Relaxed structures: amorphous SiO2/HfO2 with an oxide layer of 75% Li and 25% Ti

Each slab has the added oxide between SiO2 below and HfO2 above. Learned potentials melted, quenched and relaxed it. DFT then relaxed only its middle, for up to 12 steps.

A slab (Hf24Li6O103Si24Ti2), relaxed in r2SCAN:
159
Lattice="10.5 0 0 0 10.5 0 0 0 28" pbc="T T F"
O 8.038 7.598 5.442
O 1.297 8.131 5.528
O 9.515 9.741 5.465
O 1.614 5.299 5.645
O 1.598 0.231 5.692
O 8.597 4.931 5.828
O 2.584 2.646 5.942
O 6.602 9.758 5.921
Si 0.568 9.525 6.025
Si 8.099 9.102 6.072
O 4.185 0.449 6.403
O 0.085 3.268 6.44
Si 1.607 3.85 6.45
Si 8.619 6.443 6.406
Si 1.216 6.733 6.368
Si 2.69 1.112 6.525
O 10.165 6.702 6.808
Si 9.147 3.828 6.903
O 7.977 2.748 7.069
Si 5.559 10.349 7.061
O 2.138 6.81 7.703
O 8.351 9.051 7.684
O 0.426 9.484 7.651
O 6.371 1.012 7.808
O 7.773 6.522 7.779
O 2.039 4.202 7.968
O 2.243 1.185 8.094
O 9.152 0.88 8.269
Si 7.746 1.691 8.265
O 5.19 9.317 8.293
O 9.245 4.48 8.412
Si 9.56 9.828 8.439
Si 2.451 5.575 8.716
Li 6.886 8.089 8.768
O 6.657 4.666 9.039
Si 8.066 5.465 8.959
O 4.051 5.562 8.961
Si 2.694 0.801 9.654
O 7.631 2.255 9.748
O 4.378 0.782 9.804
Si 5.419 5.488 9.821
Li 1.202 3.338 9.942
O 2.412 9.71 9.933
Si 5.319 9.944 9.871
O 5.876 7.075 10.002
O 9.569 9.475 9.975
O 6.983 9.88 10.014
O 1.619 5.49 10.146
O 8.39 6.333 10.219
O 1.81 1.754 10.537
Si 8.316 9.71 10.998
O 3.322 7.304 11.053
O 4.908 9.034 11.109
Si 2.498 8.731 11.211
O 1.059 7.981 11.278
Si 7.735 2.087 11.366
O 5.005 5.393 11.372
Si 4.942 7.31 11.442
Si 1.252 6.389 11.559
O 8.408 0.623 11.756
O 10.187 6.051 11.834
Si 8.74 6.74 11.756
O 8.414 8.344 11.831
O 6.215 2.082 11.872
O 8.68 3.264 11.915
O 3.575 2.82 12.242
Li 1.894 1.967 12.473
Li 3.652 4.662 12.544
O 2.794 9.4 12.629
Si 4.889 2.19 12.819
O 7.83 6.114 12.904
O 1.946 5.962 12.977
O 5.292 7.336 13.021
O 4.716 0.645 13.415
Ti 9.449 3.511 13.623
O 0.341 2.416 13.687
Si 3.368 10.3 13.838
O 5.319 3.157 14.045
O 2.144 0.771 14.156
O 9.996 5.055 14.214
Hf 6.764 6.953 14.316
O 7.351 8.876 14.324
O 7.941 2.959 14.617
O 10.122 7.91 14.715
Hf 0.84 6.416 14.775
Li 5.971 10.114 14.784
Si 6.47 3.599 15.048
O 3.865 9.436 15.113
O 6.397 5.176 15.247
Ti 0.881 1.54 15.346
O 9.546 0.45 15.392
Hf 8.8 9.062 15.676
O 2.217 2.615 16.134
O 10.216 2.754 16.284
O 7.616 7.345 16.308
O 6.34 2.726 16.415
O 1.954 7.534 16.372
O 0.534 5.457 16.502
O 7.046 10.483 16.54
Hf 8.346 1.77 16.566
O 1.351 0.072 16.741
Hf 2.978 9.24 16.927
O 4.049 0.642 17.544
O 8.376 3.555 17.694
O 9.692 8.52 17.682
Hf 3.083 2.349 17.819
Hf 10.336 4.089 17.848
O 4.551 8.673 17.939
O 4.403 3.772 17.96
Hf 0.79 6.96 18.032
O 9.176 0.903 18.109
Hf 7.95 7.1 18.246
Hf 5.879 10.318 18.163
Hf 6.319 3.613 18.29
O 9.536 5.898 18.391
Hf 0.279 10.468 18.441
O 1.347 1.814 18.818
O 1.456 5.215 18.829
O 6.725 5.543 18.801
O 1.629 8.778 18.759
O 6.511 1.679 18.85
O 6.981 8.769 18.883
Li 4.514 7.172 19.114
O 3.054 0.034 20.483
O 8.304 0.034 20.488
O 3.051 3.534 20.485
O 8.304 3.533 20.489
O 3.054 7.034 20.482
O 8.306 7.032 20.488
O 0.525 0.034 20.676
O 5.776 0.034 20.68
O 0.524 3.534 20.68
O 5.774 3.532 20.679
O 0.525 7.034 20.679
O 5.778 7.032 20.679
Hf 1.64 1.785 20.967
Hf 6.891 1.784 20.972
Hf 1.639 5.285 20.966
Hf 6.891 5.282 20.97
Hf 1.641 8.784 20.964
Hf 6.892 8.783 20.969
Hf 4.304 0.032 22.069
Hf 9.557 0.032 22.071
Hf 4.303 3.531 22.07
Hf 9.554 3.533 22.073
Hf 4.304 7.032 22.067
Hf 9.555 7.033 22.072
O 3.009 1.785 22.442
O 8.26 1.785 22.447
O 3.008 5.288 22.441
O 8.258 5.285 22.446
O 3.01 8.787 22.439
O 8.26 8.786 22.445
O 0.202 1.782 22.493
O 5.451 1.782 22.497
O 0.201 5.284 22.494
O 5.449 5.281 22.492
O 0.202 8.784 22.492
O 5.451 8.782 22.492

A slab (Hf24Li6O103Si24Ti2), relaxed in r2SCAN:
159
Lattice="10.5 0 0 0 10.5 0 0 0 28" pbc="T T F"
O 3.55 8.438 5.324
O 6.117 7.909 5.386
O 0.806 8.001 5.519
O 8.722 7.001 5.557
O 2.307 5.9 5.766
Si 2.321 7.546 5.947
O 5.354 0.035 5.984
O 6.654 5.325 6.027
Si 4.986 8.916 6.011
Si 7.18 6.887 6.117
O 6.625 2.439 6.388
Si 10.06 7.42 6.423
Si 6.469 0.862 6.909
O 7.717 10.283 6.852
O 0.992 3.598 6.96
Si 6.401 3.985 6.969
Si 1.484 5.181 7.014
O 0.138 6.085 7.184
O 4.889 4.062 7.539
O 9.618 8.591 7.475
O 7.299 7.582 7.602
O 2.421 7.739 7.561
O 4.834 8.659 7.617
Si 8.091 9.01 7.84
O 7.447 4.266 8.169
O 2.571 5.163 8.24
Si 1.266 2.675 8.294
O 0.709 1.144 8.407
Si 3.432 8.661 8.412
O 2.777 10.134 8.404
O 6.251 1.048 8.533
O 2.889 2.609 8.486
Si 3.678 4.028 8.606
Si 1.465 0.022 9.327
O 8.032 9.76 9.255
O 8.64 1.956 9.38
Si 7.528 0.793 9.542
O 0.377 3.464 9.459
O 0.558 9.217 9.605
Si 7.198 4.73 9.713
O 3.985 7.885 9.75
Li 10.386 5.619 9.917
O 6.225 6.041 9.946
O 4.021 4.135 10.192
Si 9.483 3.059 10.307
O 8.738 4.604 10.255
O 6.469 3.492 10.455
Si 5.287 7.298 10.588
O 1.886 0.586 10.802
O 6.364 8.421 10.944
O 10.114 7.031 10.978
Si 0.048 8.545 11.035
O 7.12 0.68 11.107
Si 5.06 3.464 11.241
O 9.295 9.45 11.594
O 4.854 1.909 11.661
O 9.667 2.567 11.762
O 4.523 6.801 11.933
O 1.375 8.803 11.998
Li 9.582 0.815 12.085
Ti 7.496 9.173 12.22
Si 6.157 1.204 12.334
Si 1.857 10.347 12.285
Li 8.967 6.622 12.495
O 5.176 4.288 12.611
O 5.986 10.284 13.112
O 3.197 10.493 13.104
O 0.631 0.484 13.155
O 7.005 2.206 13.236
O 7.679 7.953 13.347
Si 3.839 6.766 13.372
O 2.331 6.217 13.484
O 7.499 5.265 13.643
Si 5.967 4.754 13.936
O 8.669 0.05 14.045
O 9.814 6.292 14.23
O 3.812 8.094 14.291
O 4.928 5.968 14.392
Si 10.296 10.445 14.473
Hf 4.425 10.108 14.63
Hf 8.203 2.013 14.806
Si 8.692 5.287 14.809
O 9.287 3.748 14.901
Hf 1.133 6.979 14.882
O 0.341 8.973 14.866
Li 7.761 8.854 15.095
O 6.12 3.783 15.185
O 10.197 1.378 15.332
O 4.831 1.338 15.371
O 5.831 8.857 15.833
O 0.981 5.236 16.02
Hf 4.541 7.272 16.245
Hf 0.473 3.174 16.338
O 8.065 5.69 16.251
O 3.275 9.954 16.335
O 2.238 2.501 16.459
O 2.516 7.106 16.451
O 7.601 2.316 16.655
O 8.269 9.328 16.83
Hf 3.885 1.477 17.136
Ti 6.17 4.022 17.061
O 5.428 5.71 17.171
O 4.897 3.123 17.73
Hf 6.398 9.342 17.828
O 0.72 9.524 17.754
O 10.392 1.987 17.866
O 10.009 4.494 17.923
Hf 1.319 5.835 18.019
O 4.699 8.11 18.047
O 5.278 0.349 18.078
O 10.106 7.125 18.126
Hf 2.658 9.286 18.148
Hf 8.569 5.859 18.227
Hf 8.593 2.247 18.406
Hf 9.465 9.093 18.352
Li 1.563 2.325 18.74
O 7.445 4.087 18.69
O 7.94 0.396 18.828
O 2.569 0.685 18.757
O 2.08 4.233 18.791
O 7.571 7.671 18.798
O 2.198 7.442 18.917
Li 4.793 6.279 19.02
O 3.642 2.333 20.47
O 8.892 2.331 20.468
O 3.643 5.822 20.468
O 8.892 5.828 20.468
O 3.646 9.323 20.464
O 8.898 9.325 20.468
O 1.113 2.326 20.659
O 6.363 2.328 20.662
O 1.114 5.825 20.659
O 6.364 5.825 20.664
O 1.118 9.326 20.666
O 6.369 9.324 20.657
Hf 2.229 0.577 20.949
Hf 7.481 0.578 20.944
Hf 2.233 7.575 20.946
Hf 7.484 7.575 20.95
Hf 2.233 4.077 20.951
Hf 7.482 4.077 20.951
Hf 4.897 9.323 22.048
Hf 4.895 2.326 22.055
Hf 10.144 2.326 22.053
Hf 4.895 5.824 22.056
Hf 10.146 5.825 22.053
Hf 10.145 9.325 22.055
O 3.598 0.578 22.42
O 8.846 0.58 22.421
O 3.599 4.083 22.429
O 8.85 4.083 22.426
O 3.602 7.576 22.419
O 8.852 7.578 22.425
O 0.789 0.577 22.478
O 6.039 0.573 22.469
O 0.793 4.073 22.476
O 6.043 4.072 22.48
O 0.794 7.573 22.476
O 6.044 7.577 22.477

A slab (Hf24Li6O103Si24Ti2), relaxed in r2SCAN:
159
Lattice="10.5 0 0 0 10.5 0 0 0 28" pbc="T T F"
O 10.174 3.996 5.311
O 0.719 6.55 5.379
O 10.313 9.225 5.472
O 7.575 3.194 5.613
O 9.475 1.37 5.703
O 2.319 4.42 5.69
O 6.128 1.006 5.789
Si 0.816 5 5.944
Si 9.132 2.937 6.02
O 4.923 3.544 5.964
Si 0.765 8.012 6.083
O 2.261 8.677 6.143
O 4.152 6.164 6.232
Si 6.217 2.586 6.29
Si 10.264 0.127 6.356
O 5.412 8.695 6.366
O 3.888 0.28 6.543
Si 3.755 4.588 6.463
O 1.303 0.606 6.572
Si 5.433 10.312 6.684
Si 2.505 10.096 6.945
Si 4.936 7.294 7.109
O 0.504 5.069 7.542
O 9.269 3.171 7.624
O 6.242 6.45 7.556
O 0.287 7.834 7.627
O 9.679 10.195 7.819
O 6.409 2.52 7.916
O 3.454 4.271 8.026
O 8.171 8.088 7.977
O 6.099 10.469 8.166
Si 9.75 4.507 8.409
O 4.032 7.667 8.413
Si 9.619 8.668 8.377
O 8.523 5.543 8.535
Si 7.463 6.754 8.549
O 2.544 9.824 8.537
Si 6.594 1.3 8.977
Si 2.72 8.203 9.186
O 2.108 6.586 9.272
Si 2.869 5.084 9.392
O 8.144 1.053 9.511
O 9.929 8.497 9.93
O 10.022 4.355 9.96
O 1.994 3.909 10.13
O 7.029 6.92 10.064
O 5.766 1.562 10.357
O 4.126 5.44 10.412
O 10.422 2.006 10.73
O 2.644 8.739 10.701
Si 9.003 1.24 10.895
Si 0.569 3.541 10.875
Si 9.67 8.742 11.492
Si 7.193 6.848 11.664
O 9.413 10.342 11.702
Si 6.259 1.579 11.92
O 7.887 1.876 11.902
Si 4.26 6.15 11.86
O 5.572 7.15 12.039
O 8.306 8.042 12.021
Si 2.185 8.312 12.198
O 2.861 6.834 12.341
O 0.527 8.294 12.279
O 0.498 4.022 12.371
O 7.653 5.565 12.455
O 5.867 0.168 12.63
O 5.656 2.827 12.749
Li 9.273 4.558 12.841
O 4.539 5.123 13.054
O 2.798 9.266 13.331
Li 1.77 3.793 13.573
Li 7.083 4.256 13.616
Si 4.689 3.671 13.783
Li 9.158 10.445 13.774
Li 5.628 6.974 13.992
O 3.293 3.043 14.102
Si 6.054 10.242 14.227
O 8.578 3.427 14.274
O 7.501 0.462 14.56
O 5.826 8.672 14.581
O 10 1.017 15.041
O 5.68 4.08 15.009
O 4.958 0.539 15.162
Ti 3.027 9.475 15.178
Ti 8.465 2.046 15.258
Li 3.375 1.832 15.414
O 2.121 0.391 15.667
O 1.839 8.304 15.777
O 7.058 2.296 16.689
Hf 0.439 0.9 16.824
O 6.935 6.107 16.793
O 1.644 2.667 16.881
O 9.595 2.653 16.878
O 1.707 5.844 16.936
O 9.714 5.964 16.906
O 4.463 6.054 16.886
O 4.216 9.292 16.863
O 4.453 2.498 17.008
Hf 5.696 4.349 17.032
O 10.005 9.443 16.993
O 6.905 9.531 16.984
Hf 5.732 0.756 17.174
Hf 0.5 7.589 17.151
Hf 5.807 7.781 17.224
Hf 0.523 4.281 17.408
O 1.968 0.604 18.36
Hf 3.049 2.482 18.43
Hf 3.14 5.978 18.408
Hf 8.311 6.01 18.383
Hf 8.44 9.527 18.407
Hf 8.301 2.464 18.473
O 7.196 4.218 18.463
O 1.956 7.829 18.539
Hf 3.116 9.485 18.537
O 7.204 0.768 18.713
O 7.245 7.763 18.677
O 9.751 0.824 18.772
O 1.956 4.231 18.837
O 4.481 4.293 18.817
O 4.499 0.675 18.862
O 9.71 4.253 18.937
O 4.54 7.734 18.899
O 9.746 7.697 18.875
O 3.367 2.503 20.546
O 3.359 5.989 20.548
O 3.366 9.493 20.547
O 8.618 9.493 20.548
O 8.618 2.505 20.55
O 8.608 5.989 20.55
O 0.641 2.495 20.74
O 5.892 2.498 20.743
O 0.635 5.991 20.745
O 5.884 5.997 20.749
O 0.642 9.49 20.737
O 5.888 9.494 20.744
Hf 4.777 0.748 21.032
Hf 10.028 0.742 21.03
Hf 4.771 4.246 21.035
Hf 10.018 4.242 21.036
Hf 4.771 7.744 21.036
Hf 10.023 7.74 21.033
Hf 2.109 2.494 22.128
Hf 7.36 2.497 22.133
Hf 2.104 5.99 22.132
Hf 7.355 5.995 22.136
Hf 2.108 9.49 22.128
Hf 7.358 9.494 22.13
O 3.399 0.746 22.497
O 8.651 0.747 22.497
O 3.395 4.243 22.506
O 8.645 4.246 22.511
O 3.396 7.742 22.503
O 8.648 7.742 22.501
O 0.961 0.74 22.555
O 6.211 0.746 22.558
O 0.954 4.241 22.562
O 6.204 4.246 22.564
O 0.957 7.743 22.561
O 6.207 7.749 22.566

A slab (Hf24Li6O103Si24Ti2), relaxed in r2SCAN:
159
Lattice="10.5 0 0 0 10.5 0 0 0 28" pbc="T T F"
O 3.506 0.895 5.245
O 6.03 0.002 5.373
O 0.724 1.404 5.396
O 8.492 1.073 5.474
O 3.828 8.836 5.685
Si 4.524 10.298 5.909
Si 2.151 1.126 6.128
O 1.508 7.546 6.246
Si 7.138 0.727 6.318
Si 9.848 1.529 6.253
O 7.426 4.479 6.302
O 4.62 3.964 6.358
O 1.972 4.996 6.455
O 9.909 5.659 6.536
O 9.697 3.078 6.66
Si 2.565 8.672 6.729
O 6.497 2.115 6.889
Si 0.924 6.165 6.92
O 1.912 10.171 6.85
O 2.488 2.455 7.024
Si 6.124 3.7 6.961
Si 3.104 3.962 7.025
Si 8.919 4.444 7.008
O 4.598 0.019 7.547
O 7.571 10.186 7.502
O 9.974 0.565 7.566
O 3.237 8.404 8.203
Si 8.942 10.105 8.384
O 6.092 4.233 8.504
O 3.309 4.565 8.49
O 0.801 6.593 8.489
O 8.658 4.427 8.626
O 9.435 8.549 8.619
Si 4.135 9.627 8.832
Si 7.239 4.943 9.417
Si 10.493 7.64 9.405
O 7.079 6.465 9.641
Li 10.102 3.814 9.85
O 1.058 8.726 9.834
O 5.494 9.671 9.763
O 3.074 10.334 9.842
O 9.015 0.102 9.924
Si 2.804 4.539 10.07
O 1.257 4.232 10.314
Li 6.779 8.036 10.343
O 3.216 6.041 10.689
O 9.85 6.949 10.717
O 6.855 1.454 10.826
O 7.431 4.058 10.779
Si 1.972 9.606 10.773
O 3.588 3.409 10.975
Si 5.865 0.173 11.07
O 9.389 2.295 11.124
O 0.96 0.357 11.206
Si 9.853 0.698 11.179
Si 7.779 2.652 11.439
O 2.647 8.485 11.785
O 6.728 9.509 11.828
O 4.617 0.723 11.893
Si 2.763 6.832 12.033
Li 1.168 4.129 12.264
Si 10.303 6.898 12.278
O 1.265 6.22 12.389
O 9.277 0.161 12.586
Hf 3.796 2.414 12.644
O 10.439 8.374 12.895
O 7.64 2.883 13.033
O 9.297 5.945 13.102
O 5.131 3.638 13.345
O 3.598 6.371 13.332
O 7.522 7.782 13.431
Si 6.507 9.019 13.367
O 2.025 2.863 13.516
O 4.981 8.504 13.579
Si 10.126 9.76 13.675
Si 6.607 3.736 13.971
O 0.987 0.018 14.066
O 7.02 5.323 14.209
Si 8.184 6.495 14.179
O 6.39 10.312 14.345
O 3.587 0.94 14.474
Ti 4.517 9.988 14.944
Hf 1.478 1.634 15.021
Hf 4.483 6.955 15.01
O 9.217 9.575 14.957
Li 7.903 0.493 15.245
O 6.558 3.003 15.392
O 10.152 2.313 15.515
O 8.904 6.962 15.523
O 3.4 8.494 15.494
O 6.072 7.925 15.819
O 4.773 5.417 16.579
Hf 9.331 8.539 16.767
O 4.947 10.298 16.758
O 2.043 1.478 17.026
O 8.076 4.745 16.97
Li 2.329 8.517 17.012
O 0.666 9.42 16.982
O 7.865 10.072 16.983
Hf 9.633 3.339 17.129
O 0.899 4.293 17.087
Hf 6.17 3.716 17.191
Ti 6.222 8.79 17.383
Li 2.653 3.277 17.638
O 7.562 2.419 17.865
O 4.648 2.569 17.919
O 2.524 6.901 17.867
O 10.028 6.957 18.013
O 7.697 7.806 17.993
Hf 0.952 0.315 18.344
O 9.986 1.763 18.328
O 5.035 7.884 18.367
Hf 4.446 0.702 18.477
Hf 1.049 5.708 18.469
Hf 8.215 5.968 18.534
Hf 4.268 6.074 18.478
Hf 8.159 0.694 18.603
O 6.226 5.009 18.907
O 2.788 10.148 18.99
O 6.224 10.301 19.015
O 2.811 4.646 19.063
O 9.71 4.611 19.063
O 9.68 9.855 19.052
O 0.998 0.698 20.673
O 4.493 0.696 20.677
O 7.997 0.697 20.678
O 1 5.947 20.669
O 4.485 5.948 20.669
O 7.989 5.947 20.665
O 0.999 3.421 20.871
O 4.496 3.42 20.869
O 8.001 3.422 20.866
O 0.993 8.672 20.864
O 4.492 8.671 20.87
O 7.994 8.671 20.861
Hf 2.747 4.538 21.157
Hf 6.246 4.537 21.151
Hf 9.75 4.535 21.154
Hf 2.743 9.789 21.157
Hf 6.244 9.788 21.161
Hf 9.745 9.789 21.157
Hf 7.992 7.201 22.25
Hf 0.999 1.949 22.261
Hf 4.498 1.951 22.26
Hf 7.999 1.954 22.26
Hf 0.993 7.202 22.254
Hf 4.49 7.199 22.254
O 2.745 0.657 22.632
O 6.247 0.658 22.633
O 9.752 0.658 22.63
O 2.743 5.909 22.631
O 6.24 5.908 22.62
O 9.743 5.91 22.621
O 2.749 3.1 22.687
O 6.25 3.101 22.68
O 9.748 3.101 22.687
O 6.245 8.348 22.682
O 2.739 8.351 22.684
O 9.74 8.351 22.681

A slab (Hf24Li6O103Si24Ti2), relaxed in r2SCAN:
159
Lattice="10.5 0 0 0 10.5 0 0 0 28" pbc="T T F"
O 3.889 1.062 5.439
O 4.682 3.587 5.355
O 5.248 6.187 5.433
O 7.399 4.626 5.467
O 4.439 8.883 5.529
O 2.062 2.992 5.792
O 0.279 1.008 5.872
Si 5.783 4.693 5.851
O 9.86 3.636 6.043
Si 3.622 2.554 6.078
O 8.658 9.953 6.128
O 9.553 6.292 6.201
Si 5.192 7.603 6.227
Si 4.602 10.347 6.237
O 6.201 0.14 6.404
Si 0.587 2.57 6.364
Si 8.778 4.847 6.368
O 6.732 8.081 6.504
O 0.325 8.695 6.639
Si 10.162 10.208 6.669
Si 7.301 9.563 6.907
Si 10.303 7.266 7.293
O 5.727 4.439 7.443
O 4.367 7.405 7.598
O 3.867 2.398 7.698
O 4.069 10.345 7.782
O 8.222 4.952 7.914
O 1.017 6.368 7.909
O 0.714 2.523 7.98
O 10.142 0.188 8.223
O 9.318 7.638 8.537
O 7.586 9.566 8.51
Si 6.739 4.906 8.601
Si 4.22 1.172 8.724
Si 10.347 1.604 8.991
Si 4.479 6.776 9.071
O 3.241 5.705 9.199
O 5.952 6.149 9.241
Si 1.651 6.13 9.409
O 5.651 1.235 9.505
O 8.892 2.192 9.477
Li 1.842 3.349 9.531
Si 8.389 8.517 9.572
O 6.819 3.802 9.716
O 3.144 1.003 9.925
O 0.804 1.841 10.244
O 0.978 4.913 10.226
O 4.348 7.91 10.192
O 1.743 7.519 10.271
Si 8.011 3.122 10.544
O 7.596 7.659 10.595
O 9.409 9.459 10.582
Si 6.105 1.066 11.079
Si 3.06 7.871 11.173
O 8.885 4.214 11.303
O 7.146 10.375 11.408
Si 3.23 0.445 11.476
O 7.033 2.303 11.576
O 2.95 9.377 11.695
Si 8.714 10.284 11.799
O 4.735 0.858 11.926
Si 0.62 1.779 11.859
O 9.639 1.129 12.009
Ti 10.46 4.876 11.995
Li 6.743 6.895 11.989
O 1.949 0.985 12.277
O 0.095 6.514 12.328
O 3.287 6.783 12.326
Li 10.446 8.289 12.376
O 0.828 3.201 12.527
O 8.862 9.607 13.278
O 5.733 6.438 13.538
Si 4.215 6.852 13.72
O 0.757 9.235 13.936
O 4.423 3.347 14.055
O 7.755 3.909 14.171
O 10.24 4.704 14.214
O 4.036 8.405 14.171
O 3.34 0.71 14.412
Li 0.43 2.951 14.388
Si 9.924 10.028 14.483
O 10.305 1.106 14.718
Ti 6.109 3.201 14.691
Li 1.332 5.669 14.8
Hf 2.552 9.48 14.809
O 3.388 6.012 14.856
Si 8.88 4.654 15.075
Hf 3.496 2.29 15.436
Li 6.428 6.223 15.364
O 5.634 1.689 15.679
O 8.456 6.109 15.714
O 9.444 9.569 15.946
O 5.928 4.331 16.04
O 1.589 2.819 16.112
O 2.192 8.173 16.341
O 1.944 0.136 16.52
O 9.098 3.808 16.483
O 1.587 5.455 16.674
Hf 0.262 1.235 16.774
Hf 3.263 6.527 16.842
O 5.213 9.601 16.762
O 5.313 6.498 17.172
O 8.805 1.146 17.399
O 4.058 2.635 17.451
Hf 5.397 0.943 17.636
Hf 8.953 6.335 17.683
O 7.565 7.83 17.934
O 10.136 7.861 17.929
Hf 8.851 9.492 17.914
Hf 1.592 4.007 17.967
Hf 5.456 4.294 17.959
Hf 2.089 9.293 18.069
O 6.642 2.555 18.191
Hf 8.641 3.002 18.245
Hf 5.562 8.332 18.166
O 0.219 2.545 18.331
O 3.499 5.018 18.444
O 3.532 7.86 18.442
O 7.352 5.057 18.524
O 0.242 10.336 18.482
O 3.643 0.075 18.592
O 10.406 5.107 18.593
O 6.912 10.278 18.58
O 1.839 3.909 20.185
O 5.338 3.909 20.184
O 8.833 3.911 20.187
O 1.849 9.159 20.181
O 5.35 9.159 20.186
O 8.844 9.161 20.182
O 1.841 1.188 20.375
O 5.343 1.187 20.382
O 8.842 1.191 20.378
O 1.843 6.438 20.379
O 5.345 6.438 20.381
O 8.844 6.438 20.38
Hf 0.092 0.076 20.66
Hf 3.592 0.074 20.665
Hf 7.093 0.074 20.668
Hf 0.092 5.325 20.667
Hf 3.593 5.325 20.666
Hf 7.092 5.323 20.669
Hf 1.839 2.66 21.768
Hf 5.339 2.662 21.77
Hf 8.839 2.661 21.772
Hf 1.846 7.912 21.767
Hf 5.347 7.911 21.771
Hf 8.846 7.912 21.768
O 0.085 3.956 22.141
O 3.588 3.959 22.142
O 7.082 3.956 22.145
O 0.095 9.207 22.134
O 3.597 9.21 22.142
O 7.098 9.208 22.144
O 0.091 1.513 22.192
O 3.587 1.516 22.19
O 7.091 1.514 22.196
O 0.096 6.765 22.195
O 3.594 6.768 22.19
O 7.096 6.764 22.196

A slab (Hf24Li6O103Si24Ti2), relaxed in r2SCAN:
159
Lattice="10.5 0 0 0 10.5 0 0 0 28" pbc="T T F"
O 6.337 0.711 5.341
O 6.951 3.549 5.272
O 4.456 2.57 5.642
O 8.089 6.135 5.597
O 9.718 8.455 5.654
Si 6.037 2.273 5.783
O 7.079 8.586 5.824
O 1.895 8.942 5.806
O 0.237 0.528 5.949
Si 7.242 4.876 6.244
Si 8.378 7.651 6.189
Si 0.393 9.435 6.248
O 2.039 2.406 6.279
O 3.613 6.975 6.333
O 4.548 9.423 6.313
Si 6.135 9.835 6.263
O 5.799 5.492 6.638
Si 3.227 8.515 6.661
O 9.952 2.892 6.77
Si 0.662 1.818 6.855
Si 3.451 2.865 6.898
O 3.433 4.455 7.18
Si 4.321 5.8 7.204
O 6.229 2.314 7.381
O 8.01 4.345 7.589
O 8.595 7.397 7.777
O 6.647 10.227 7.76
O 0.296 9.447 7.861
Si 8.977 3.139 8.052
O 2.76 8.645 8.235
O 3.767 2.085 8.315
Si 6.831 1.205 8.381
O 0.946 1.65 8.465
O 8.358 1.677 8.483
O 4.397 6.359 8.7
Si 1.286 8.733 8.922
O 0.512 7.299 9.099
Si 9.337 7.435 9.222
O 9.835 3.402 9.425
O 5.913 1.278 9.704
Si 0.781 2.681 9.719
Si 4.311 1.574 9.759
O 1.755 3.958 9.876
O 8.911 8.805 10.036
O 3.392 0.297 10.084
O 8.834 6.229 10.181
Si 4.302 6.301 10.295
O 1.215 9.562 10.312
Li 9.93 0.156 10.419
O 2.697 6.379 10.598
O 1.036 1.58 10.911
O 4.889 4.917 10.897
O 4.028 2.523 11.008
O 5.132 7.49 10.957
Si 2.091 0.253 11.06
Si 1.817 5.097 11.057
O 0.37 5.478 11.576
Si 9.398 6.098 11.723
Si 8.638 8.934 11.704
Si 4.203 3.845 11.912
O 7.084 8.712 12.083
O 9.202 10.347 12.097
O 2.692 4.425 12.253
O 9.473 7.633 12.317
Si 5.771 7.831 12.418
O 2.474 0.046 12.571
O 8.409 5.219 12.626
O 4.901 3.543 13.284
O 6.193 6.496 13.284
O 4.665 8.573 13.294
Li 9.132 1.102 13.601
O 1.733 7.878 13.688
Li 2.361 1.698 13.893
Si 7.475 5.637 13.914
Li 2.071 6.018 13.978
Ti 2.927 9.066 13.968
O 0.58 4.922 14.234
Li 10.374 8.204 14.249
O 0.434 1.948 14.438
O 6.948 4.403 14.797
O 8.278 6.673 14.886
Li 4.931 7.392 15.133
O 2.062 10.465 15.056
O 8.251 1.628 15.163
O 2.727 3.165 15.176
Hf 4.418 4.102 15.17
O 9.862 10.036 15.232
Si 0.57 0.618 15.328
O 3.602 5.9 15.261
Ti 0.84 3.78 15.412
O 3.561 8.627 15.695
Hf 7.652 3.027 16.425
Hf 8.219 0.053 16.622
O 9.798 3.869 16.613
O 6.523 1.163 16.842
O 5.396 3.52 16.797
O 1.478 5.131 16.823
O 5.672 6.741 16.846
Hf 7.742 6.714 16.808
O 0.952 0.976 16.875
O 7.228 8.752 16.94
O 1.296 8.216 16.965
Hf 2.865 6.68 17.082
Hf 2.601 9.891 17.13
O 7.552 4.849 17.481
O 3.752 0.83 17.777
O 8.762 1.758 17.785
O 9.436 6.73 17.941
O 9.429 9.861 18.142
O 3.707 8.401 18.156
Hf 0.154 4.89 18.266
O 3.812 5.471 18.276
Hf 5.666 4.901 18.432
Hf 5.65 8.305 18.426
Hf 5.463 1.356 18.49
Hf 10.485 1.241 18.607
Hf 0.118 8.27 18.561
O 0.85 3.076 18.957
O 1.306 6.545 19.008
O 1.363 10.046 18.999
O 6.334 10.115 19.044
O 6.366 3.068 19.093
O 6.631 6.672 19.091
O 0.069 1.325 20.672
O 5.318 1.326 20.679
O 0.069 4.826 20.674
O 5.319 4.825 20.68
O 0.07 8.325 20.674
O 5.32 8.325 20.679
O 2.597 1.321 20.874
O 7.845 1.321 20.875
O 2.597 4.821 20.873
O 7.845 4.822 20.874
O 2.598 8.321 20.871
O 7.847 8.32 20.875
Hf 1.484 3.071 21.157
Hf 6.733 3.071 21.163
Hf 1.484 6.571 21.157
Hf 6.733 6.571 21.163
Hf 1.485 10.071 21.158
Hf 6.734 10.07 21.163
Hf 4.069 1.319 22.264
Hf 9.322 1.32 22.258
Hf 4.069 4.82 22.263
Hf 9.321 4.821 22.259
Hf 4.069 8.319 22.262
Hf 9.322 8.319 22.261
O 0.116 3.072 22.629
O 5.365 3.072 22.637
O 0.117 6.573 22.631
O 5.365 6.574 22.637
O 0.116 10.074 22.631
O 5.365 10.072 22.635
O 2.924 3.071 22.685
O 8.176 3.071 22.685
O 2.923 6.57 22.684
O 8.176 6.57 22.688
O 2.924 10.07 22.686
O 8.176 10.07 22.686
